Relaxed structures from a DFT study of interstitial C near the interface of SiO2 on the polar faces of 4H-SiC

They can include metastable forms and reference structures, such as a clean host or a free molecule. Learned potentials proposed many of the starting structures, and made any amorphous part.

A periodic cell (C92H8O63Si120, charge +1, net moment 1 μB), relaxed in r2SCAN:
283
Lattice="11.0972 0 0 -0.4268 11.089 0 -0.8096 0.6209 25.9901" pbc="T T T"
C 4.078 4.614 0.447
C 4.947 1.625 0.625
C 6.18 6.846 0.64
C 3.185 7.612 0.584
C 10.871 0.09 0.744
C 7.991 1.007 0.71
C 1.907 2.364 0.742
C 7.09 3.837 0.668
C 0.982 5.281 0.687
C 8.294 9.003 0.675
C 5.323 9.813 0.747
C 2.336 10.543 0.74
C 10.046 3.024 0.764
C 9.2 6.044 0.792
C 0.2 8.27 0.786
Si 5.8 5.075 1.149
Si 2.761 5.835 1.093
Si 3.643 2.887 1.203
Si 7.056 10.297 1.246
Si 6.626 2.146 1.298
Si 8.768 4.286 1.347
Si 7.867 7.301 1.319
Si 4.897 8.081 1.259
Si 1.913 8.802 1.317
Si 4.049 11.032 1.337
Si 1.477 0.643 1.359
Si 0.63 3.561 1.363
Si -0.209 6.566 1.41
Si 9.998 9.481 1.355
Si 9.657 1.341 1.475
C 5.815 5.026 3.021
C 3.635 2.891 3.147
C 2.76 5.828 3.059
C 1.483 0.656 3.247
C 6.624 2.119 3.196
C 8.765 4.328 3.228
C 7.882 7.301 3.216
C 4.888 8.056 3.157
C 1.916 8.793 3.22
C 10.01 9.505 3.244
C 7.045 10.282 3.179
C 4.049 11.022 3.224
C 9.622 1.367 3.315
C 0.646 3.598 3.252
C -0.207 6.556 3.271
Si 4.533 6.256 3.504
Si 6.188 0.407 3.837
Si 3.196 1.172 3.84
Si 5.341 3.353 3.78
Si 2.366 4.13 3.808
Si 7.468 5.562 3.793
Si 1.51 7.062 3.826
Si 6.587 8.544 3.821
Si 3.615 9.294 3.84
Si 0.226 1.885 3.906
Si 8.319 2.61 3.865
Si 10.465 4.827 3.87
Si 9.587 7.79 3.87
Si 0.625 10.018 3.867
Si 8.735 10.733 3.883
C 4.765 6.001 5.272
C 6.175 0.398 5.741
C 5.343 3.309 5.709
C 2.353 4.163 5.747
C 7.499 5.567 5.711
C 1.429 7.106 5.74
C 6.556 8.555 5.744
C 3.175 1.205 5.751
C 0.205 1.9 5.788
C 8.311 2.617 5.755
C 10.458 4.845 5.758
C 9.552 7.811 5.761
C 3.568 9.377 5.752
C 0.607 10.041 5.769
C 8.722 10.75 5.771
C 4.094 6.704 6.151
Si 5.884 4.949 6.348
Si 1.478 0.678 6.405
Si 9.586 1.388 6.385
Si 6.614 2.095 6.375
Si 3.619 2.913 6.388
Si 0.638 3.622 6.389
Si 8.765 4.335 6.368
Si -0.27 6.585 6.375
Si 7.842 7.318 6.363
Si 1.879 8.826 6.399
Si 10 9.533 6.401
Si 7.023 10.279 6.401
Si 4.026 11.083 6.393
Si 2.526 5.848 6.543
Si 4.872 8.315 6.524
C 8.722 4.363 8.247
C 5.701 5.133 8.211
C 7.844 7.34 8.239
C 1.471 0.682 8.296
C 9.572 1.397 8.259
C 6.577 2.134 8.26
C 3.605 2.903 8.287
C 0.629 3.636 8.271
C -0.236 6.589 8.257
C 1.893 8.812 8.289
C 9.999 9.543 8.286
C 7.007 10.294 8.297
C 4.027 11.046 8.296
C 2.692 5.85 8.388
C 4.877 8.132 8.369
Si 6.985 3.865 8.847
Si 9.141 6.123 8.843
Si 7.873 0.931 8.932
Si 1.898 2.412 8.94
Si 10.027 3.108 8.867
Si 4.009 4.617 8.938
Si 6.154 6.855 8.906
Si 0.179 8.311 8.921
Si 8.286 9.057 8.919
Si 2.321 10.542 8.934
Si -0.672 11.274 8.922
Si 4.874 1.673 8.955
Si 0.995 5.345 8.982
Si 3.159 7.596 8.975
Si 5.309 9.842 8.99
C 10.034 3.106 10.726
C 6.967 3.867 10.694
C 9.142 6.133 10.69
C 7.867 0.939 10.841
C 1.893 2.425 10.845
C 4.024 4.627 10.839
C 6.147 6.843 10.799
C 0.177 8.307 10.81
C 8.279 9.058 10.813
C 2.314 10.54 10.821
C -0.681 11.287 10.812
C 4.866 1.67 10.881
C 1.017 5.352 10.868
C 3.173 7.588 10.861
C 5.299 9.816 10.872
Si 8.717 4.368 11.125
Si 1.457 0.69 11.433
Si 5.755 5.108 11.415
Si -0.283 6.578 11.436
Si 7.864 7.313 11.415
Si 9.998 9.557 11.422
Si 9.574 1.438 11.478
Si 6.591 2.179 11.472
Si 3.586 2.917 11.523
Si 0.582 3.629 11.492
Si 2.743 5.858 11.487
Si 4.887 8.081 11.497
Si 1.876 8.819 11.454
Si 7.013 10.299 11.476
Si 4.004 11.022 11.514
C 8.72 4.353 12.848
C 1.46 0.693 13.288
C 5.798 5.095 13.291
C -0.307 6.551 13.332
C 7.882 7.287 13.309
C 1.859 8.814 13.322
C 9.999 9.575 13.29
C 6.603 2.192 13.402
C 0.546 3.637 13.436
C 2.766 5.873 13.386
C 4.904 8.071 13.432
C 7.009 10.296 13.357
C 4.001 10.998 13.427
C 9.568 1.467 13.453
C 3.566 2.936 13.48
Si 7.618 5.453 13.826
Si 8.338 2.893 13.909
Si 10.176 4.807 13.882
Si 1.402 7.089 13.929
Si 9.576 7.833 13.883
Si 0.6 10.062 13.917
Si 6.152 0.443 13.991
Si 3.145 1.164 13.991
Si 0.209 1.887 14.023
Si 5.331 3.427 13.988
Si 4.538 6.313 13.953
Si 6.646 8.544 13.996
Si 8.715 10.794 13.963
Si 2.229 4.209 14.069
Si 3.539 9.232 14.063
C 8.699 4.421 15.174
H 1.242 7.161 15.375
O 9.518 7.967 15.511
O 6.038 0.442 15.602
O 2.941 1.047 15.62
O 5.494 3.637 15.617
O 4.779 6.175 15.579
O 6.973 8.584 15.626
O 0.654 10.231 15.561
O 8.721 10.54 15.593
O 0.415 1.676 15.68
O 1.974 4.492 15.68
O 3.309 8.953 15.674
Si 8.47 9.031 16.168
Si 1.517 0.563 16.254
H 8.678 4.461 16.26
Si 5.169 4.924 16.551
H 10.392 1.772 17.114
Si 2.378 5.141 17.121
O 2.423 6.758 17.116
Si 3.066 8.252 17.137
Si 6.21 0.754 17.166
O 7.436 1.794 17.316
O 3.859 4.577 17.431
O 6.26 5.289 17.677
O 8.738 8.981 17.733
O 4.874 1.461 17.764
O 4.533 8.18 17.796
O 1.64 0.43 17.852
O 6.071 10.411 17.881
O 10 1.535 17.966
O 2.082 9.119 18.085
O 1.471 4.577 18.333
Si 8.59 2.164 18.389
O 8.709 3.786 18.516
O 8.935 6.494 18.704
Si 5.564 9.071 18.651
Si 8.374 7.996 18.961
Si 1.464 10.335 18.96
O 6.762 8.071 19.065
Si 4.541 2.221 19.162
O 2.975 2.596 19.279
Si 5.871 5.047 19.277
O 5.47 3.492 19.432
Si 8.692 5.087 19.486
O 0.043 10.017 19.648
Si 1.862 3.694 19.651
O 8.136 1.463 19.777
H 4.824 5.945 19.751
O 4.826 9.559 19.988
O 0.511 2.988 20.202
O 7.222 5.235 20.151
O 2.482 10.676 20.195
O 4.951 1.169 20.311
O 9.029 8.593 20.299
O 9.799 4.879 20.638
Si 4.038 10.77 20.684
Si 10.076 9.703 20.821
O 2.422 4.652 20.864
Si 8.656 1.177 21.273
Si -0.531 3.608 21.291
O 9.247 11.004 21.311
O 9.498 2.492 21.73
O 1.042 6.711 21.728
Si 1.637 5.258 22.149
O -0.238 9.043 22.079
O 7.345 0.93 22.212
O 4.508 10.666 22.234
O 0.398 4.233 22.49
Si 0.187 7.645 22.735
Si 5.625 11.511 23.063
O 9.962 6.796 23.184
O 2.531 5.525 23.475
O 5.244 1.557 23.853
O 1.142 7.914 24.027
O 8.837 4.442 24.087
O 4.102 3.684 24.174
O 3.949 8.167 24.225
O 6.704 8.23 24.229
O 9.824 2.023 24.298
O 5.093 5.973 24.268
O 2.415 10.11 24.31
O 8.723 10.366 24.311
O 6.168 10.629 24.295
O 0.017 11.198 24.32
O 2.623 1.575 24.352
Si 9.592 5.865 24.441
Si 3.684 5.164 24.549
Si 4.076 2.198 24.727
Si 2.454 8.551 24.721
Si 5.342 7.503 24.758
Si 7.333 9.652 24.804
Si 1.515 11.302 24.882
Si 9.654 11.608 24.863
Si 8.839 3.097 25.021
O 7.51 2.079 25.304
O -0.095 5.638 25.257
O 8.559 6.755 25.335
H 1.009 2.996 25.637
H 6.359 4.394 25.568
H 4.488 10.469 25.644
H -0.629 8.847 25.681

A periodic cell (C92H8O63Si120, charge +2), relaxed in r2SCAN:
283
Lattice="11.0972 0 0 -0.4268 11.089 0 -0.8096 0.6209 25.9901" pbc="T T T"
C 4.041 4.625 0.449
C 4.917 1.631 0.625
C 0.925 5.286 0.633
C 3.149 7.623 0.573
C 10.836 0.108 0.742
C 7.942 1.033 0.716
C 1.87 2.376 0.734
C 7.02 3.874 0.741
C 6.141 6.861 0.657
C 8.261 9.021 0.682
C 2.305 10.556 0.731
C 9.986 3.042 0.753
C 9.156 6.059 0.781
C 0.168 8.286 0.779
C 5.288 9.823 0.752
Si 2.692 5.836 1.028
Si 3.612 2.892 1.192
Si 5.726 5.117 1.206
Si 7.021 10.317 1.238
Si 1.445 0.654 1.349
Si 6.578 2.165 1.323
Si 0.578 3.57 1.329
Si 7.834 7.318 1.318
Si 4.858 8.092 1.252
Si 1.883 8.816 1.302
Si 9.969 9.497 1.349
Si 4.016 11.042 1.334
Si 8.721 4.308 1.355
Si -0.25 6.577 1.381
Si 9.618 1.359 1.464
C 2.65 5.812 2.962
C 3.609 2.894 3.144
C 5.709 5.1 3.143
C 1.46 0.663 3.241
C 6.58 2.151 3.223
C 0.587 3.596 3.223
C 8.711 4.352 3.239
C -0.252 6.564 3.249
C 7.855 7.316 3.219
C 4.856 8.066 3.171
C 1.897 8.8 3.212
C 9.991 9.518 3.241
C 7.018 10.306 3.173
C 4.026 11.029 3.228
C 9.586 1.382 3.308
Si 4.346 6.307 3.462
Si 2.304 4.105 3.749
Si 6.163 0.427 3.842
Si 3.175 1.173 3.837
Si 5.298 3.384 3.818
Si 7.425 5.594 3.822
Si 1.46 7.067 3.78
Si 6.581 8.57 3.805
Si 3.598 9.303 3.843
Si 0.195 1.884 3.892
Si 8.289 2.627 3.87
Si 10.426 4.837 3.857
Si 9.568 7.804 3.861
Si 0.611 10.024 3.86
Si 8.718 10.747 3.876
C 4.045 6.199 5.302
C 6.177 0.425 5.748
C 3.192 1.183 5.749
C 5.325 3.401 5.747
C 2.319 4.089 5.695
C 10.455 4.847 5.748
C 7.497 5.599 5.733
C 1.467 7.085 5.708
C 6.641 8.606 5.725
C 0.202 1.885 5.776
C 8.305 2.63 5.761
C 9.589 7.817 5.754
C 3.63 9.305 5.765
C 0.639 10.028 5.762
C 8.747 10.764 5.766
C 4.937 6.511 6.135
Si 1.49 0.669 6.403
Si 9.59 1.397 6.39
Si 6.606 2.128 6.388
Si 3.619 2.893 6.395
Si 0.615 3.599 6.379
Si 8.772 4.34 6.377
Si 2.525 5.766 6.42
Si -0.247 6.581 6.368
Si 7.894 7.343 6.376
Si 1.916 8.805 6.396
Si 10.028 9.539 6.399
Si 7.055 10.328 6.406
Si 4.042 11.057 6.4
Si 5.957 4.967 6.511
Si 5.006 8.334 6.534
C -0.199 6.588 8.242
C 7.877 7.341 8.245
C 1.493 0.677 8.29
C 9.594 1.399 8.261
C 6.599 2.131 8.272
C 3.626 2.896 8.286
C 0.659 3.634 8.254
C 8.751 4.36 8.254
C 5.77 5.1 8.329
C 2.783 5.852 8.264
C 1.92 8.804 8.278
C 10.026 9.543 8.281
C 7.033 10.296 8.297
C 4.049 11.038 8.297
C 4.917 8.117 8.357
Si 9.178 6.118 8.848
Si 7.899 0.928 8.944
Si 1.922 2.404 8.94
Si 10.059 3.108 8.873
Si 7.041 3.833 8.904
Si 4.047 4.601 8.946
Si 1.053 5.349 8.935
Si 6.201 6.851 8.949
Si 3.195 7.591 8.943
Si 0.208 8.311 8.916
Si 8.317 9.06 8.927
Si 2.344 10.536 8.933
Si -0.648 11.273 8.924
Si 4.897 1.666 8.965
Si 5.335 9.843 8.994
C 10.07 3.104 10.727
C 7.01 3.85 10.732
C 9.178 6.128 10.691
C 7.897 0.933 10.847
C 1.924 2.419 10.838
C 4.053 4.621 10.838
C 1.069 5.353 10.83
C 6.186 6.841 10.821
C 3.208 7.576 10.834
C 0.208 8.304 10.8
C 8.311 9.055 10.814
C 2.343 10.533 10.814
C -0.652 11.283 10.81
C 4.896 1.664 10.885
C 5.329 9.808 10.87
Si 8.759 4.364 11.143
Si 1.487 0.684 11.433
Si 5.789 5.1 11.43
Si -0.241 6.573 11.426
Si 7.904 7.31 11.429
Si 1.909 8.811 11.444
Si 10.03 9.554 11.424
Si 9.606 1.434 11.486
Si 6.623 2.166 11.496
Si 3.614 2.911 11.53
Si 0.621 3.629 11.483
Si 2.78 5.855 11.485
Si 4.917 8.074 11.504
Si 7.044 10.293 11.483
Si 4.031 11.015 11.518
C 8.758 4.348 12.861
C 1.492 0.688 13.282
C 5.83 5.088 13.3
C -0.269 6.544 13.32
C 7.919 7.28 13.314
C 1.892 8.806 13.31
C 10.033 9.569 13.287
C 6.635 2.183 13.417
C 0.581 3.635 13.424
C 2.798 5.869 13.379
C 4.933 8.065 13.432
C 7.039 10.289 13.36
C 4.03 10.991 13.424
C 9.601 1.462 13.454
C 3.597 2.931 13.48
Si 7.654 5.447 13.838
Si 8.373 2.887 13.922
Si 10.215 4.803 13.888
Si 1.436 7.084 13.925
Si 9.614 7.827 13.883
Si 0.633 10.057 13.912
Si 6.18 0.433 14.002
Si 3.176 1.158 13.993
Si 0.243 1.883 14.02
Si 5.361 3.42 14
Si 4.568 6.307 13.959
Si 6.679 8.536 14.001
Si 8.747 10.787 13.967
Si 2.26 4.205 14.069
Si 3.567 9.225 14.066
C 8.738 4.417 15.184
H 1.272 7.16 15.369
O 9.557 7.961 15.509
O 6.047 0.424 15.608
O 2.969 1.041 15.619
O 5.518 3.632 15.625
O 4.801 6.168 15.582
O 7.006 8.572 15.626
O 0.685 10.227 15.553
O 8.753 10.529 15.593
O 0.446 1.675 15.674
O 1.994 4.491 15.674
O 3.327 8.942 15.671
Si 8.503 9.02 16.172
Si 1.544 0.558 16.254
H 8.718 4.457 16.27
Si 5.186 4.919 16.561
H 10.413 1.774 17.132
Si 2.392 5.134 17.123
O 2.436 6.75 17.111
Si 3.079 8.244 17.139
Si 6.225 0.74 17.174
O 7.451 1.782 17.306
O 3.872 4.568 17.43
O 6.273 5.286 17.688
O 8.763 8.966 17.735
O 4.889 1.443 17.777
O 4.547 8.171 17.793
O 1.229 11.514 17.85
O 6.093 10.396 17.88
O 10.01 1.522 17.973
O 2.09 9.111 18.08
O 1.483 4.566 18.332
Si 8.597 2.153 18.387
O 8.716 3.775 18.512
Si 5.58 9.059 18.649
O 8.947 6.478 18.699
Si 8.389 7.98 18.96
Si 1.471 10.326 18.958
O 6.778 8.058 19.064
Si 4.555 2.209 19.173
O 2.99 2.593 19.286
Si 5.883 5.036 19.287
O 5.488 3.479 19.435
Si 8.701 5.074 19.484
O 0.048 10.018 19.645
Si 1.871 3.685 19.654
O 8.13 1.452 19.772
H 4.832 5.929 19.763
O 4.838 9.549 19.982
O 0.521 2.973 20.201
O 7.236 5.226 20.158
O 2.488 10.661 20.194
O 4.954 1.159 20.329
O 9.046 8.571 20.299
O 9.807 4.863 20.636
Si 4.044 10.753 20.681
Si 10.079 9.698 20.814
O 2.416 4.648 20.872
Si 8.65 1.165 21.267
Si -0.528 3.589 21.285
O 9.234 10.986 21.308
O 9.502 2.473 21.726
O 1.02 6.697 21.739
O -0.235 9.048 22.081
O 7.341 0.922 22.214
Si 1.621 5.246 22.153
O 4.512 10.634 22.234
O 0.389 4.214 22.497
Si 0.158 7.639 22.73
Si 5.612 11.508 23.052
O 9.912 6.811 23.165
O 2.511 5.516 23.487
O 5.204 1.552 23.82
O 1.105 7.9 24.038
O 8.75 4.457 24.068
O 4.117 3.695 24.192
O 3.917 8.181 24.232
O 6.667 8.248 24.244
O 9.738 2.034 24.302
O 5.075 5.987 24.28
O 2.366 10.12 24.293
O 8.702 10.367 24.321
O 6.148 10.659 24.315
O -0.018 11.246 24.313
O 2.601 1.595 24.354
Si 9.523 5.873 24.409
Si 3.672 5.169 24.549
Si 4.064 2.2 24.717
Si 2.415 8.562 24.706
Si 5.308 7.517 24.764
Si 7.306 9.668 24.808
Si 1.483 11.323 24.867
Si 9.614 11.628 24.858
Si 8.757 3.119 25.009
O -0.168 5.612 25.221
O 7.412 2.134 25.312
O 8.51 6.767 25.326
H 0.986 3.002 25.627
H 6.249 4.467 25.636
H 4.451 10.469 25.648
H -0.657 8.87 25.672

A periodic cell (C92H8O63Si120, charge +2), relaxed in r2SCAN:
283
Lattice="11.0972 0 0 -0.4268 11.089 0 -0.8096 0.6209 25.9901" pbc="T T T"
C 4.041 4.625 0.449
C 4.917 1.631 0.625
C 0.925 5.286 0.633
C 3.149 7.623 0.573
C 10.836 0.108 0.742
C 7.942 1.033 0.716
C 1.87 2.376 0.734
C 7.02 3.875 0.741
C 6.141 6.862 0.657
C 8.261 9.021 0.682
C 2.305 10.556 0.731
C 9.986 3.042 0.753
C 9.155 6.059 0.781
C 0.167 8.287 0.779
C 5.288 9.823 0.751
Si 2.692 5.836 1.028
Si 3.612 2.893 1.192
Si 5.726 5.117 1.206
Si 7.021 10.318 1.238
Si 1.444 0.654 1.35
Si 6.577 2.166 1.323
Si 0.577 3.57 1.329
Si 7.834 7.319 1.318
Si 4.858 8.092 1.252
Si 1.883 8.816 1.302
Si 9.968 9.498 1.349
Si 4.015 11.043 1.334
Si 8.721 4.309 1.355
Si -0.251 6.577 1.381
Si 9.617 1.359 1.464
C 2.649 5.812 2.961
C 3.609 2.894 3.144
C 5.709 5.101 3.143
C 1.46 0.664 3.241
C 6.58 2.151 3.224
C 0.587 3.597 3.223
C 8.711 4.352 3.239
C -0.253 6.564 3.249
C 7.855 7.316 3.219
C 4.855 8.066 3.171
C 1.897 8.8 3.212
C 9.99 9.518 3.241
C 7.018 10.306 3.173
C 4.025 11.029 3.228
C 9.586 1.383 3.308
Si 4.346 6.308 3.462
Si 2.303 4.105 3.749
Si 6.162 0.428 3.843
Si 3.175 1.173 3.837
Si 5.298 3.385 3.818
Si 7.425 5.594 3.822
Si 1.459 7.067 3.78
Si 6.58 8.57 3.805
Si 3.597 9.303 3.843
Si 0.194 1.884 3.892
Si 8.289 2.627 3.87
Si 10.426 4.838 3.857
Si 9.568 7.805 3.861
Si 0.611 10.024 3.86
Si 8.718 10.748 3.876
C 4.044 6.199 5.302
C 6.176 0.425 5.748
C 3.191 1.183 5.75
C 5.324 3.401 5.747
C 2.319 4.089 5.696
C 10.455 4.847 5.749
C 7.497 5.6 5.734
C 1.466 7.085 5.708
C 6.641 8.606 5.726
C 0.202 1.885 5.776
C 8.304 2.631 5.761
C 9.589 7.817 5.754
C 3.629 9.305 5.765
C 0.638 10.028 5.762
C 8.746 10.764 5.766
C 4.936 6.511 6.136
Si 1.489 0.669 6.403
Si 9.589 1.397 6.39
Si 6.605 2.129 6.389
Si 3.619 2.893 6.395
Si 0.614 3.599 6.379
Si 8.771 4.34 6.377
Si 2.524 5.767 6.42
Si -0.247 6.581 6.368
Si 7.894 7.343 6.377
Si 1.915 8.805 6.396
Si 10.027 9.539 6.399
Si 7.055 10.328 6.406
Si 4.042 11.058 6.4
Si 5.957 4.967 6.511
Si 5.006 8.334 6.534
C -0.2 6.588 8.242
C 7.877 7.342 8.246
C 1.492 0.677 8.29
C 9.594 1.399 8.261
C 6.599 2.132 8.272
C 3.625 2.896 8.286
C 0.659 3.634 8.255
C 8.751 4.36 8.254
C 5.769 5.1 8.329
C 2.782 5.852 8.264
C 1.92 8.804 8.279
C 10.025 9.543 8.281
C 7.033 10.296 8.298
C 4.049 11.038 8.297
C 4.917 8.118 8.357
Si 9.178 6.119 8.849
Si 7.899 0.928 8.944
Si 1.922 2.404 8.94
Si 10.058 3.108 8.873
Si 7.041 3.833 8.904
Si 4.047 4.601 8.947
Si 1.052 5.349 8.935
Si 6.201 6.851 8.949
Si 3.195 7.592 8.943
Si 0.208 8.311 8.917
Si 8.317 9.06 8.927
Si 2.343 10.536 8.933
Si -0.649 11.274 8.924
Si 4.897 1.666 8.966
Si 5.335 9.843 8.995
C 10.069 3.104 10.727
C 7.01 3.85 10.733
C 9.178 6.128 10.691
C 7.896 0.933 10.847
C 1.924 2.419 10.839
C 4.052 4.622 10.838
C 1.069 5.353 10.83
C 6.186 6.841 10.821
C 3.208 7.576 10.835
C 0.208 8.304 10.8
C 8.311 9.055 10.815
C 2.343 10.533 10.814
C -0.653 11.284 10.81
C 4.896 1.664 10.886
C 5.329 9.808 10.87
Si 8.759 4.364 11.143
Si 1.486 0.685 11.433
Si 5.788 5.1 11.43
Si -0.242 6.573 11.426
Si 7.904 7.31 11.429
Si 1.909 8.811 11.444
Si 10.03 9.554 11.424
Si 9.606 1.434 11.486
Si 6.623 2.166 11.496
Si 3.614 2.911 11.53
Si 0.621 3.629 11.484
Si 2.78 5.855 11.485
Si 4.917 8.074 11.504
Si 7.044 10.293 11.484
Si 4.03 11.015 11.518
C 8.757 4.348 12.861
C 1.492 0.688 13.283
C 5.83 5.088 13.3
C -0.269 6.544 13.32
C 7.919 7.28 13.314
C 1.892 8.806 13.31
C 10.032 9.569 13.287
C 6.634 2.182 13.417
C 0.581 3.635 13.425
C 2.798 5.869 13.38
C 4.933 8.065 13.433
C 7.038 10.289 13.36
C 4.029 10.991 13.424
C 9.601 1.462 13.454
C 3.597 2.931 13.481
Si 7.653 5.447 13.838
Si 8.373 2.887 13.922
Si 10.214 4.803 13.888
Si 1.436 7.084 13.925
Si 9.614 7.827 13.883
Si 0.633 10.057 13.913
Si 6.179 0.433 14.001
Si 3.176 1.158 13.993
Si 0.243 1.883 14.021
Si 5.361 3.42 14
Si 4.568 6.307 13.959
Si 6.679 8.536 14.001
Si 8.747 10.786 13.967
Si 2.26 4.205 14.069
Si 3.566 9.225 14.066
C 8.738 4.417 15.185
H 1.271 7.16 15.37
O 9.557 7.961 15.509
O 6.046 0.425 15.608
O 2.969 1.042 15.619
O 5.518 3.632 15.625
O 4.801 6.168 15.582
O 7.006 8.572 15.626
O 0.685 10.228 15.553
O 8.753 10.529 15.594
O 0.446 1.675 15.675
O 1.994 4.49 15.675
O 3.327 8.942 15.671
Si 8.503 9.019 16.172
Si 1.544 0.558 16.254
H 8.718 4.458 16.27
Si 5.186 4.918 16.561
H 10.413 1.768 17.133
Si 2.392 5.134 17.124
O 2.437 6.75 17.111
Si 3.08 8.244 17.139
Si 6.226 0.738 17.173
O 7.45 1.782 17.305
O 3.873 4.568 17.43
O 6.274 5.285 17.687
O 8.764 8.965 17.735
O 4.89 1.436 17.781
O 4.547 8.171 17.794
O 1.23 11.514 17.85
O 6.098 10.393 17.877
O 10.008 1.516 17.974
O 2.09 9.11 18.08
O 1.484 4.566 18.332
Si 8.597 2.151 18.386
O 8.719 3.772 18.511
Si 5.583 9.058 18.648
O 8.948 6.476 18.697
Si 8.391 7.977 18.959
Si 1.472 10.325 18.958
O 6.779 8.056 19.063
Si 4.556 2.208 19.174
O 2.991 2.593 19.285
Si 5.885 5.034 19.286
O 5.49 3.477 19.431
Si 8.703 5.072 19.482
O 0.048 10.019 19.645
Si 1.872 3.684 19.653
O 8.129 1.451 19.772
H 4.834 5.927 19.763
O 4.842 9.553 19.98
O 0.523 2.971 20.201
O 7.237 5.223 20.156
O 2.49 10.659 20.194
O 4.952 1.161 20.333
O 9.049 8.568 20.299
O 9.809 4.861 20.635
Si 4.045 10.753 20.682
Si 10.079 9.696 20.813
O 2.416 4.647 20.872
Si 8.65 1.163 21.266
Si -0.527 3.587 21.284
O 9.232 10.983 21.307
O 9.503 2.47 21.724
O 1.02 6.696 21.74
O -0.233 9.047 22.08
O 7.341 0.922 22.215
Si 1.621 5.244 22.153
O 4.513 10.631 22.234
O 0.389 4.212 22.496
Si 0.159 7.638 22.73
Si 5.612 11.507 23.052
O 9.913 6.811 23.165
O 2.511 5.513 23.487
O 5.203 1.55 23.82
O 1.106 7.899 24.037
O 8.75 4.457 24.068
O 4.12 3.695 24.193
O 3.917 8.182 24.231
O 6.667 8.249 24.243
O 9.737 2.035 24.302
O 5.075 5.988 24.28
O 2.365 10.12 24.293
O 8.702 10.367 24.321
O 6.148 10.659 24.316
O -0.018 11.247 24.313
O 2.6 1.596 24.354
Si 9.522 5.873 24.409
Si 3.673 5.168 24.549
Si 4.064 2.2 24.717
Si 2.415 8.563 24.706
Si 5.308 7.517 24.764
Si 7.306 9.668 24.808
Si 1.483 11.323 24.867
Si 9.614 11.628 24.858
Si 8.756 3.12 25.008
O -0.168 5.613 25.221
O 7.411 2.135 25.312
O 8.51 6.767 25.326
H 0.985 3.003 25.627
H 6.249 4.467 25.636
H 4.451 10.47 25.648
H -0.657 8.87 25.672
